Relaxed structures from a DFT study of a regular C-C bond near the interface of SiO2 on the polar faces of 4H-SiC (model 4)

They can include metastable forms and reference structures, such as a clean host or a free molecule. Learned potentials proposed many of the starting structures, and made any amorphous part.

A periodic cell (C92H8O62Si118, charge +2), relaxed in r2SCAN:
280
Lattice="11.0972 0 0 -0.4268 11.089 0 -0.2095 -0.4619 25.8273" pbc="T T T"
C 8.888 4.122 0.64
C 10.217 9.213 0.552
C 1.647 0.393 0.706
C 9.741 1.123 0.715
C 6.717 1.917 0.685
C 0.763 3.328 0.709
C 7.178 9.964 0.675
C 4.183 10.666 0.738
C 3.771 2.575 0.826
C 5.925 4.716 0.806
C 2.948 5.534 0.776
C -0.041 6.279 0.759
C 8.049 7.032 0.786
C 5.073 7.736 0.821
C 2.184 8.562 0.76
Si 6.318 0.152 1.246
Si 8.922 10.458 1.247
Si 0.354 1.607 1.337
Si 8.455 2.372 1.29
Si 2.481 3.817 1.347
Si 10.596 4.569 1.334
Si 1.682 6.789 1.297
Si 9.772 7.52 1.303
Si 0.807 9.747 1.304
Si 3.351 0.841 1.368
Si 7.631 5.304 1.365
Si 4.647 6.006 1.354
Si 6.773 8.239 1.373
Si 5.448 3.057 1.509
Si 3.844 8.971 1.506
C 6.352 0.128 3.193
C 0.366 1.599 3.232
C 8.474 2.35 3.21
C 10.605 4.559 3.234
C 1.664 6.791 3.218
C 9.767 7.524 3.217
C 0.797 9.725 3.214
C 8.914 10.462 3.18
C 3.357 0.846 3.264
C 5.48 3.06 3.347
C 2.492 3.814 3.253
C 7.628 5.295 3.261
C 4.658 6.018 3.263
C 6.778 8.257 3.263
C 3.812 8.986 3.345
Si 9.752 1.104 3.83
Si -0.051 6.292 3.839
Si 10.185 9.239 3.84
Si 7.205 9.986 3.837
Si 1.644 0.362 3.856
Si 6.783 1.833 3.873
Si 3.761 2.574 3.899
Si 0.784 3.326 3.858
Si 8.906 4.063 3.864
Si 5.928 4.799 3.9
Si 2.934 5.543 3.854
Si 8.064 7.025 3.864
Si 5.088 7.743 3.905
Si 2.077 8.499 3.874
Si 4.231 10.726 3.883
C 9.753 1.104 5.743
C -0.057 6.284 5.743
C 10.184 9.243 5.745
C 7.202 9.985 5.749
C 1.645 0.364 5.755
C 6.782 1.838 5.773
C 3.776 2.578 5.784
C 0.786 3.322 5.754
C 8.907 4.057 5.763
C 5.928 4.801 5.785
C 2.93 5.544 5.752
C 8.056 7.02 5.763
C 5.075 7.754 5.789
C 2.072 8.502 5.766
C 4.223 10.723 5.775
Si 8.056 0.61 6.392
Si 5.073 1.351 6.395
Si 2.063 2.094 6.379
Si 10.182 2.825 6.386
Si 7.207 3.564 6.397
Si 4.211 4.311 6.375
Si 1.219 5.049 6.365
Si 9.335 5.784 6.378
Si 6.35 6.524 6.4
Si 3.358 7.267 6.383
Si 0.363 8.009 6.378
Si 8.478 8.75 6.376
Si 5.501 9.488 6.395
Si 2.507 10.228 6.38
Si 10.607 10.966 6.373
C -0.063 -0.117 8.282
C 8.052 0.611 8.305
C 5.073 1.346 8.303
C 2.066 2.102 8.278
C 10.182 2.823 8.307
C 7.206 3.565 8.31
C 4.215 4.307 8.269
C 1.221 5.048 8.266
C 9.328 5.782 8.283
C 6.336 6.524 8.3
C 3.357 7.266 8.285
C 0.362 8.01 8.285
C 8.472 8.748 8.284
C 5.497 9.488 8.312
C 2.507 10.23 8.286
Si 1.65 0.379 8.878
Si 9.751 1.096 8.93
Si 6.778 1.842 8.922
Si 3.783 2.583 8.856
Si 0.79 3.336 8.901
Si 8.916 4.064 8.927
Si 5.915 4.794 8.893
Si 2.931 5.531 8.868
Si -0.06 6.273 8.883
Si 8.043 7.017 8.89
Si 5.058 7.763 8.914
Si 2.077 8.499 8.889
Si 10.177 9.251 8.893
Si 7.207 9.979 8.929
Si 4.21 10.711 8.921
C 3.785 2.578 10.744
C 1.654 0.393 10.772
C 9.741 1.093 10.848
C 6.775 1.842 10.847
C 0.789 3.342 10.827
C 8.919 4.067 10.849
C 5.905 4.787 10.808
C 2.936 5.517 10.761
C -0.055 6.271 10.771
C 8.034 7.014 10.774
C 5.054 7.767 10.826
C 2.077 8.495 10.78
C 10.181 9.256 10.785
C 7.206 9.981 10.844
C 4.207 10.708 10.858
Si 9.758 7.513 11.341
Si 3.356 0.881 11.376
Si 0.354 1.606 11.41
Si 5.466 3.056 11.377
Si 2.518 3.793 11.365
Si 7.615 5.291 11.416
Si 4.622 6.035 11.392
Si 1.657 6.753 11.363
Si 6.776 8.256 11.434
Si 0.805 9.749 11.365
Si 6.353 0.112 11.476
Si 8.486 2.348 11.487
Si 10.621 4.589 11.499
Si 3.752 8.975 11.482
Si 8.911 10.447 11.518
C 1.703 6.687 13.214
C 9.751 7.504 13.167
C 0.856 9.806 13.213
C 0.333 1.61 13.269
C 7.558 5.265 13.321
C 4.604 6.036 13.287
C 6.782 8.248 13.337
C 6.351 0.111 13.38
C 3.409 1.098 13.392
C 8.452 2.358 13.415
C 5.244 2.988 13.403
C 2.68 3.623 13.355
C 3.768 2.569 13.519
C 10.655 4.603 13.522
C 3.734 8.986 13.47
C 8.917 10.413 13.564
Si 5.805 4.775 13.832
Si 8.099 7.022 13.842
Si 1.637 0.43 13.874
Si 2.941 5.471 13.891
Si 5.094 7.727 13.923
Si 9.768 1.104 14.016
Si 6.739 1.824 13.997
Si 0.844 3.261 13.976
Si 8.862 4.101 14.042
Si 0.005 6.477 13.962
Si 1.903 8.428 13.953
Si 10.351 9.107 13.961
Si 4.205 10.763 13.981
Si 7.14 9.938 14.087
C 0.385 8.016 15.173
O 1.485 0.446 15.516
O 2.833 5.416 15.521
O 8.405 6.976 15.461
O 5.383 7.461 15.537
O 10.046 1.231 15.644
O 6.92 1.942 15.623
O 0.891 3.019 15.614
O 5.582 4.844 15.586
O 4.219 10.696 15.618
O 8.552 4.343 15.664
O 6.728 9.892 15.712
Si 0.464 1.54 16.194
H 5.626 4.012 16.172
H 0.385 8.075 16.255
Si 8.45 5.742 16.513
Si 5.576 6.291 16.604
Si 5.411 10.25 16.637
Si 2.846 5.494 17.14
Si 6.73 1.874 17.229
O 7.008 5.992 17.309
O 5.554 3.024 17.422
O 9.755 5.722 17.428
O 1.393 6.082 17.518
O 4.251 6.295 17.506
O 6.146 0.432 17.582
O 4.875 9.188 17.747
O 0.57 1.466 17.769
O 3.197 4.109 17.902
O 7.996 2.047 18.21
Si -0.055 6.199 18.276
Si 4.487 3.438 18.633
O -0.383 7.753 18.589
O -0.566 10.38 19.145
Si 0.258 0.873 19.24
O 3.88 2.168 19.344
Si 4.594 9.563 19.33
O 3.942 -0.339 19.501
O 5.424 4.292 19.643
O 0.037 5.21 19.565
Si -0.005 8.942 19.631
O 1.601 8.96 19.721
O 10.118 1.766 19.806
Si 8.503 1.97 19.786
O 5.997 9.933 19.974
O 1.629 0.97 20.092
Si 3.247 0.947 20.172
O 2.246 6.426 20.204
O 4.047 8.285 20.159
O 7.943 3.388 20.375
Si 2.537 7.977 20.606
O 7.922 0.758 20.694
Si 1.085 5.425 20.771
Si 6.464 3.894 20.857
O 8.301 9.304 20.938
O -0.491 8.489 21.105
Si 7.077 10.331 21.076
O 1.825 4.13 21.408
O 5.824 2.603 21.572
O 3.667 1.123 21.729
O 8.579 6.764 21.71
O 6.55 5.159 21.845
Si 9.173 8.267 21.807
O 0.401 6.163 22.034
O 2.156 8.19 22.178
Si 4.599 2.177 22.517
O 6.546 10.067 22.583
Si 7.496 6.118 22.74
O 3.826 3.533 22.941
Si 2.466 4.366 22.906
Si 1.397 7.018 23.028
O 2.623 5.949 23.295
O 6.635 7.383 23.364
O 9.191 8.559 23.411
Si 6.245 8.948 23.728
O 5.223 1.543 23.875
O 8.235 5.18 23.876
O 4.638 9.038 23.941
O 7.666 2.553 24.042
O 2.974 -0.334 24.136
O 0.98 1.429 24.104
O 10.135 3.282 24.085
O 1.505 3.911 24.094
O -0.009 10.053 24.068
O 0.338 7.464 24.168
Si 10.383 8.678 24.515
Si 8.66 3.741 24.57
Si 1.474 0.006 24.674
Si 0.478 2.848 24.689
Si 6.285 2.279 24.858
Si 3.468 9.633 24.87
O 7.039 9.47 25.045
O 5.75 3.837 25.215
O 2.454 8.336 25.197
H 9.539 0.672 25.441
H 2.775 5.083 25.513
H -0.255 5.8 25.491
H 7.801 6.569 25.522
H 3.627 2.124 25.559
H 4.803 7.28 25.556

A periodic cell (C92H8O62Si118, charge +2), relaxed in r2SCAN:
280
Lattice="11.0972 0 0 -0.4268 11.089 0 -0.2095 -0.4619 25.8273" pbc="T T T"
C 10.21 9.211 0.545
C 8.885 4.114 0.638
C 1.644 0.389 0.701
C 9.738 1.119 0.711
C 6.715 1.913 0.685
C 0.763 3.325 0.7
C 7.176 9.962 0.677
C 4.18 10.661 0.734
C 3.77 2.57 0.822
C 5.921 4.712 0.802
C 2.947 5.529 0.769
C -0.044 6.275 0.752
C 8.046 7.028 0.783
C 5.071 7.732 0.817
C 2.181 8.555 0.755
Si 6.315 0.148 1.245
Si 8.92 10.455 1.246
Si 0.352 1.604 1.33
Si 8.453 2.367 1.288
Si 2.48 3.813 1.341
Si 10.595 4.564 1.328
Si 4.646 6.003 1.349
Si 1.679 6.783 1.291
Si 9.77 7.517 1.296
Si 0.803 9.742 1.295
Si 3.348 0.837 1.362
Si 7.629 5.3 1.359
Si 6.771 8.235 1.369
Si 5.446 3.052 1.506
Si 3.841 8.966 1.502
C 6.352 0.124 3.19
C 0.366 1.595 3.226
C 8.475 2.345 3.206
C 2.493 3.809 3.246
C 10.606 4.554 3.227
C 1.664 6.786 3.211
C 9.768 7.521 3.21
C 0.797 9.721 3.206
C 8.915 10.458 3.176
C 3.357 0.842 3.257
C 5.48 3.056 3.343
C 7.628 5.29 3.255
C 4.659 6.014 3.256
C 6.779 8.253 3.258
C 3.812 8.981 3.34
Si 1.644 0.357 3.848
Si 9.754 1.1 3.825
Si 2.934 5.539 3.846
Si -0.05 6.288 3.831
Si 10.187 9.235 3.834
Si 7.205 9.982 3.832
Si 6.784 1.829 3.868
Si 3.762 2.569 3.892
Si 0.785 3.321 3.85
Si 8.908 4.058 3.857
Si 5.929 4.795 3.893
Si 8.066 7.021 3.857
Si 5.088 7.739 3.898
Si 2.078 8.494 3.866
Si 4.231 10.722 3.877
C 1.649 0.359 5.747
C 9.756 1.099 5.737
C 0.789 3.317 5.745
C 2.933 5.54 5.743
C -0.054 6.28 5.735
C 10.187 9.238 5.738
C 7.205 9.981 5.743
C 6.785 1.833 5.767
C 3.779 2.573 5.776
C 8.91 4.052 5.755
C 5.931 4.796 5.777
C 8.06 7.016 5.756
C 5.078 7.751 5.781
C 2.075 8.498 5.759
C 4.226 10.719 5.769
Si 8.06 0.605 6.385
Si 5.076 1.346 6.388
Si 2.066 2.089 6.37
Si 10.186 2.82 6.377
Si 7.211 3.56 6.388
Si 4.214 4.307 6.366
Si 1.223 5.044 6.356
Si 9.339 5.779 6.369
Si 6.354 6.521 6.39
Si 3.361 7.263 6.374
Si 0.367 8.005 6.37
Si 8.481 8.746 6.368
Si 5.504 9.484 6.387
Si 2.511 10.224 6.374
Si 10.61 10.962 6.366
C -0.056 -0.121 8.276
C 8.058 0.606 8.298
C 5.079 1.341 8.296
C 2.071 2.096 8.268
C 10.188 2.817 8.297
C 7.213 3.56 8.301
C 4.22 4.302 8.258
C 1.226 5.041 8.255
C 9.335 5.776 8.273
C 6.342 6.522 8.288
C 3.361 7.261 8.275
C 0.368 8.005 8.277
C 8.478 8.745 8.276
C 5.503 9.485 8.304
C 2.514 10.226 8.282
Si 3.787 2.579 8.844
Si 1.657 0.375 8.872
Si 9.758 1.092 8.922
Si 6.785 1.838 8.911
Si 0.796 3.33 8.891
Si 8.923 4.057 8.916
Si 5.922 4.792 8.88
Si 2.936 5.526 8.856
Si -0.053 6.268 8.873
Si 8.05 7.013 8.876
Si 5.063 7.759 8.902
Si 2.084 8.495 8.883
Si 10.184 9.246 8.884
Si 7.213 9.975 8.921
Si 4.217 10.707 8.915
C 3.79 2.572 10.73
C 2.942 5.511 10.746
C 1.662 0.389 10.767
C 9.748 1.088 10.845
C 6.782 1.84 10.841
C 0.797 3.334 10.816
C 8.93 4.057 10.84
C 5.915 4.787 10.787
C -0.045 6.265 10.758
C 8.045 7.009 10.755
C 5.06 7.764 10.809
C 2.088 8.49 10.775
C 10.192 9.252 10.775
C 7.213 9.978 10.841
C 4.217 10.704 10.86
Si 9.768 7.507 11.326
Si 3.363 0.877 11.372
Si 0.362 1.601 11.405
Si 5.468 3.063 11.355
Si 2.526 3.788 11.351
Si 7.626 5.287 11.399
Si 4.629 6.032 11.375
Si 1.667 6.747 11.354
Si 6.783 8.243 11.416
Si 0.815 9.745 11.36
Si 6.362 0.112 11.468
Si 8.493 2.342 11.477
Si 10.634 4.584 11.486
Si 3.763 8.967 11.48
Si 8.922 10.439 11.507
C 1.716 6.68 13.204
C 9.766 7.498 13.15
C 0.87 9.802 13.209
C 0.337 1.603 13.267
C 2.688 3.612 13.341
C 7.578 5.261 13.29
C 4.608 6.036 13.255
C 6.792 8.231 13.308
C 6.365 0.113 13.403
C 3.417 1.091 13.396
C 8.45 2.351 13.433
C 5.247 2.996 13.354
C 3.774 2.566 13.502
C 10.673 4.595 13.5
C 3.75 8.979 13.475
C 8.931 10.403 13.55
Si 5.816 4.799 13.84
Si 8.114 7.009 13.822
Si 1.642 0.423 13.878
Si 6.712 1.853 13.916
Si 2.959 5.461 13.878
Si 0.018 6.471 13.949
Si 5.111 7.704 13.931
Si 1.915 8.419 13.947
Si 10.365 9.095 13.949
Si 9.778 1.089 14.016
Si 0.854 3.253 13.973
Si 8.886 4.111 14.02
Si 4.209 10.753 13.988
Si 7.163 9.904 14.056
C 0.394 8.007 15.161
O 8.428 6.962 15.436
O 1.481 0.44 15.521
O 5.693 4.781 15.505
O 2.841 5.377 15.501
O 5.41 7.409 15.53
O 10.041 1.218 15.648
O 0.885 3.008 15.612
O 8.62 4.332 15.644
O 4.264 10.697 15.627
O 6.71 2.282 15.692
H 6.335 3.222 15.723
O 6.754 9.788 15.665
Si 0.462 1.534 16.206
H 0.392 8.071 16.242
Si 8.489 5.732 16.496
Si 5.63 6.129 16.508
Si 5.462 10.171 16.602
Si 2.886 5.477 17.122
O 7.056 5.934 17.287
Si 6.693 1.874 17.401
O 9.814 5.742 17.388
O 6.408 0.335 17.463
O 1.45 6.122 17.495
O 4.324 6.208 17.453
O 5.431 2.794 17.71
O 0.563 1.46 17.787
O 4.859 9.217 17.765
O 3.151 4.107 17.937
Si -0.004 6.233 18.238
O 8.005 2.105 18.281
O -0.335 7.79 18.543
Si 4.387 3.458 18.773
O 10.457 10.396 19.141
Si 0.221 0.877 19.26
Si 4.563 9.658 19.327
O 3.937 -0.2 19.408
O 0.067 5.259 19.542
O 3.648 2.345 19.613
Si -0.034 8.97 19.617
O 5.368 4.343 19.721
O 10.122 1.818 19.836
O 1.568 9.053 19.768
Si 8.51 2.013 19.866
O 5.951 10.069 19.982
O 1.557 0.906 20.166
Si 3.173 0.959 20.242
O 2.246 6.508 20.21
O 4.011 8.417 20.203
O 7.907 3.41 20.453
Si 2.51 8.056 20.635
O 7.966 0.775 20.757
Si 1.098 5.479 20.759
Si 6.409 3.898 20.914
O 8.23 9.267 20.921
O 10.552 8.472 21.066
Si 7.059 10.352 21.091
O 1.834 4.178 21.385
O 5.772 2.574 21.579
O 8.545 6.741 21.715
O 3.651 1.014 21.794
Si 9.132 8.249 21.789
O 6.499 5.138 21.932
O 0.401 6.19 22.031
O 2.134 8.229 22.212
Si 4.558 2.128 22.538
O 6.536 10.073 22.597
Si 7.48 6.108 22.771
Si 2.447 4.375 22.897
O 3.768 3.478 22.954
Si 1.394 7.029 23.041
O 2.625 5.958 23.292
O 6.635 7.383 23.392
O 9.181 8.561 23.391
Si 6.242 8.95 23.738
O 5.211 1.522 23.894
O 8.247 5.178 23.894
O 4.635 9.029 23.944
O 7.65 2.551 24.034
O 2.966 -0.35 24.137
O 1.01 1.439 24.097
O 10.117 3.24 24.082
O 1.454 3.946 24.07
O -0.029 10.066 24.064
O 0.326 7.469 24.176
Si 10.368 8.684 24.504
Si 8.654 3.727 24.571
Si 1.47 0.005 24.67
Si 0.473 2.847 24.679
Si 6.277 2.272 24.859
Si 3.463 9.623 24.869
O 7.039 9.482 25.048
O 5.741 3.831 25.212
O 2.454 8.321 25.194
H 9.534 0.667 25.438
H 2.775 5.078 25.505
H -0.258 5.796 25.485
H 7.799 6.567 25.52
H 3.627 2.12 25.555
H 4.802 7.276 25.551

A periodic cell (C92H8O62Si118, charge +1, net moment 1 μB), relaxed in r2SCAN:
280
Lattice="11.0972 0 0 -0.4268 11.089 0 -0.2095 -0.4619 25.8273" pbc="T T T"
C 8.884 4.12 0.642
C 10.214 9.212 0.555
C 1.644 0.392 0.709
C 9.737 1.121 0.717
C 6.712 1.915 0.687
C 0.76 3.327 0.711
C 7.175 9.962 0.681
C 4.179 10.665 0.739
C 3.767 2.573 0.828
C 5.921 4.714 0.809
C 2.945 5.533 0.778
C -0.045 6.278 0.76
C 8.045 7.03 0.788
C 5.069 7.735 0.824
C 2.181 8.56 0.762
Si 6.314 0.15 1.253
Si 0.35 1.606 1.343
Si 8.451 2.371 1.296
Si 10.592 4.568 1.34
Si 1.679 6.787 1.302
Si 9.768 7.518 1.308
Si 0.804 9.746 1.309
Si 8.919 10.457 1.254
Si 3.347 0.84 1.374
Si 2.477 3.816 1.354
Si 7.627 5.303 1.37
Si 4.644 6.005 1.36
Si 6.769 8.237 1.379
Si 5.444 3.055 1.514
Si 3.841 8.97 1.511
C 6.349 0.127 3.195
C 0.362 1.598 3.234
C 8.47 2.349 3.212
C 10.601 4.557 3.236
C 1.661 6.79 3.22
C 9.764 7.523 3.218
C 0.794 9.725 3.215
C 8.911 10.46 3.182
C 3.353 0.845 3.265
C 5.476 3.059 3.349
C 2.489 3.812 3.255
C 7.624 5.293 3.263
C 4.655 6.016 3.264
C 6.775 8.256 3.265
C 3.808 8.985 3.347
Si 9.749 1.103 3.837
Si -0.054 6.291 3.845
Si 10.183 9.238 3.846
Si 7.201 9.985 3.844
Si 1.641 0.361 3.863
Si 6.779 1.832 3.882
Si 3.758 2.573 3.907
Si 0.781 3.324 3.866
Si 8.903 4.061 3.87
Si 5.924 4.798 3.908
Si 2.93 5.542 3.862
Si 8.061 7.024 3.87
Si 5.084 7.742 3.911
Si 2.074 8.498 3.88
Si 4.228 10.725 3.891
C 9.749 1.103 5.742
C -0.06 6.283 5.744
C 10.181 9.242 5.744
C 7.199 9.984 5.748
C 1.643 0.364 5.756
C 6.778 1.837 5.775
C 3.773 2.577 5.784
C 0.783 3.321 5.756
C 8.903 4.056 5.763
C 5.924 4.799 5.786
C 2.928 5.543 5.753
C 8.053 7.019 5.763
C 5.072 7.753 5.788
C 2.069 8.501 5.766
C 4.221 10.723 5.777
Si 8.053 0.609 6.399
Si 5.068 1.351 6.408
Si 2.062 2.094 6.391
Si 10.178 2.823 6.393
Si 7.203 3.563 6.406
Si 4.207 4.308 6.387
Si 1.217 5.047 6.373
Si 9.332 5.783 6.383
Si 6.346 6.523 6.406
Si 3.355 7.266 6.39
Si 0.361 8.008 6.383
Si 8.475 8.749 6.381
Si 5.498 9.486 6.402
Si 2.505 10.228 6.389
Si 10.604 10.966 6.379
C -0.065 -0.117 8.279
C 8.05 0.61 8.304
C 5.068 1.347 8.308
C 2.066 2.103 8.282
C 10.178 2.822 8.304
C 7.203 3.564 8.31
C 4.211 4.303 8.273
C 1.217 5.046 8.266
C 9.325 5.782 8.282
C 6.333 6.523 8.297
C 3.354 7.265 8.283
C 0.359 8.009 8.284
C 8.47 8.748 8.283
C 5.495 9.486 8.309
C 2.505 10.229 8.286
Si 1.648 0.38 8.89
Si 9.749 1.096 8.936
Si 6.774 1.84 8.934
Si 3.78 2.582 8.89
Si 0.786 3.334 8.913
Si 8.912 4.061 8.931
Si 5.911 4.793 8.905
Si 2.929 5.53 8.879
Si -0.062 6.272 8.888
Si 8.039 7.016 8.893
Si 5.056 7.762 8.918
Si 2.076 8.5 8.894
Si 10.175 9.252 8.896
Si 7.204 9.979 8.934
Si 4.209 10.71 8.933
C 1.651 0.392 10.766
C 6.774 1.841 10.842
C 3.783 2.576 10.769
C 0.784 3.341 10.819
C 8.915 4.066 10.847
C 5.903 4.787 10.802
C 2.932 5.517 10.756
C -0.058 6.271 10.769
C 8.031 7.015 10.772
C 5.051 7.764 10.825
C 2.074 8.495 10.78
C 10.178 9.256 10.783
C 7.203 9.982 10.845
C 4.206 10.704 10.849
C 9.741 1.093 10.85
Si 9.756 7.514 11.339
Si 3.355 0.876 11.425
Si 0.359 1.607 11.415
Si 5.466 3.055 11.422
Si 2.513 3.792 11.409
Si 7.608 5.291 11.414
Si 4.617 6.028 11.393
Si 1.659 6.751 11.362
Si 6.771 8.256 11.434
Si 0.803 9.756 11.366
Si 6.345 0.116 11.479
Si 8.48 2.345 11.487
Si 10.62 4.584 11.498
Si 3.752 8.977 11.481
Si 8.908 10.448 11.519
C 1.698 6.691 13.211
C 9.747 7.508 13.163
C 0.848 9.805 13.213
C 0.344 1.614 13.277
C 2.649 3.653 13.341
C 7.559 5.273 13.318
C 4.6 6.026 13.288
C 6.776 8.25 13.336
C 6.339 0.119 13.387
C 3.398 1.056 13.37
C 8.455 2.359 13.414
C 5.282 2.998 13.386
C 10.648 4.606 13.519
C 3.731 8.98 13.468
C 3.769 2.571 13.626
C 8.913 10.417 13.561
Si 5.809 4.759 13.822
Si 8.096 7.025 13.835
Si 1.66 0.428 13.882
Si 2.925 5.457 13.891
Si 5.085 7.718 13.918
Si 1.898 8.428 13.944
Si 9.774 1.11 14.011
Si 6.731 1.845 13.997
Si 0.86 3.278 13.978
Si 8.863 4.104 14.032
Si 0 6.478 13.953
Si 10.348 9.11 13.956
Si 4.178 10.767 13.982
Si 7.131 9.947 14.081
C 0.379 8.015 15.169
O 1.475 0.444 15.528
O 2.841 5.452 15.531
O 8.403 6.983 15.457
O 5.378 7.464 15.538
O 10.037 1.231 15.645
O 6.933 1.932 15.632
O 0.877 3.028 15.623
O 5.585 4.852 15.588
O 4.216 10.677 15.624
O 8.555 4.347 15.661
O 6.734 9.889 15.715
Si 0.457 1.545 16.185
H 5.627 4.016 16.153
H 0.38 8.075 16.251
Si 8.451 5.746 16.502
Si 5.58 6.29 16.599
Si 5.413 10.244 16.63
Si 2.856 5.506 17.141
Si 6.728 1.864 17.228
O 7.014 5.998 17.309
O 5.558 3.013 17.44
O 9.757 5.729 17.425
O 1.405 6.097 17.537
O 4.267 6.296 17.522
O 6.145 0.422 17.587
O 0.555 1.472 17.769
O 4.882 9.185 17.756
O 3.197 4.119 17.909
O 7.991 2.035 18.223
Si -0.054 6.205 18.269
Si 4.486 3.44 18.63
O -0.39 7.756 18.599
Si 0.251 0.88 19.234
O 10.525 10.385 19.153
Si 4.59 9.573 19.327
O 3.872 2.18 19.358
O 3.93 -0.334 19.499
O 0.035 5.219 19.566
Si -0.011 8.947 19.634
O 5.418 4.295 19.652
O 1.594 8.963 19.729
O 10.115 1.769 19.818
Si 8.5 1.969 19.791
O 5.981 9.954 19.991
O 1.621 0.975 20.094
Si 3.239 0.953 20.171
O 2.251 6.431 20.218
O 4.043 8.299 20.167
O 7.938 3.387 20.385
Si 2.535 7.984 20.611
O 7.928 0.761 20.714
Si 1.082 5.431 20.77
Si 6.458 3.894 20.859
O 8.284 9.296 20.94
O -0.498 8.499 21.113
Si 7.071 10.335 21.085
O 1.815 4.134 21.41
O 5.818 2.606 21.581
O 3.66 1.122 21.731
O 8.58 6.762 21.719
O 6.548 5.159 21.85
Si 9.167 8.269 21.811
O 0.397 6.169 22.034
O 2.153 8.196 22.185
Si 4.59 2.177 22.52
O 6.547 10.069 22.595
Si 7.494 6.116 22.744
O 3.814 3.531 22.945
Si 2.455 4.368 22.908
Si 1.392 7.022 23.03
O 2.616 5.951 23.298
O 6.633 7.381 23.367
O 9.184 8.564 23.415
Si 6.243 8.947 23.734
O 5.215 1.543 23.878
O 8.234 5.176 23.879
O 4.635 9.035 23.944
O 7.659 2.551 24.045
O 2.97 -0.338 24.137
O 0.984 1.43 24.106
O 10.128 3.271 24.088
O 1.492 3.916 24.094
O -0.015 10.057 24.071
O 0.331 7.467 24.169
Si 10.378 8.681 24.52
Si 8.655 3.736 24.576
Si 1.472 0.006 24.679
Si 0.473 2.846 24.694
Si 6.278 2.277 24.862
Si 3.465 9.63 24.874
O 7.036 9.467 25.051
O 5.745 3.836 25.217
O 2.45 8.333 25.198
H 9.534 0.67 25.444
H 2.773 5.081 25.515
H -0.259 5.798 25.493
H 7.797 6.569 25.525
H 3.623 2.123 25.561
H 4.8 7.278 25.558
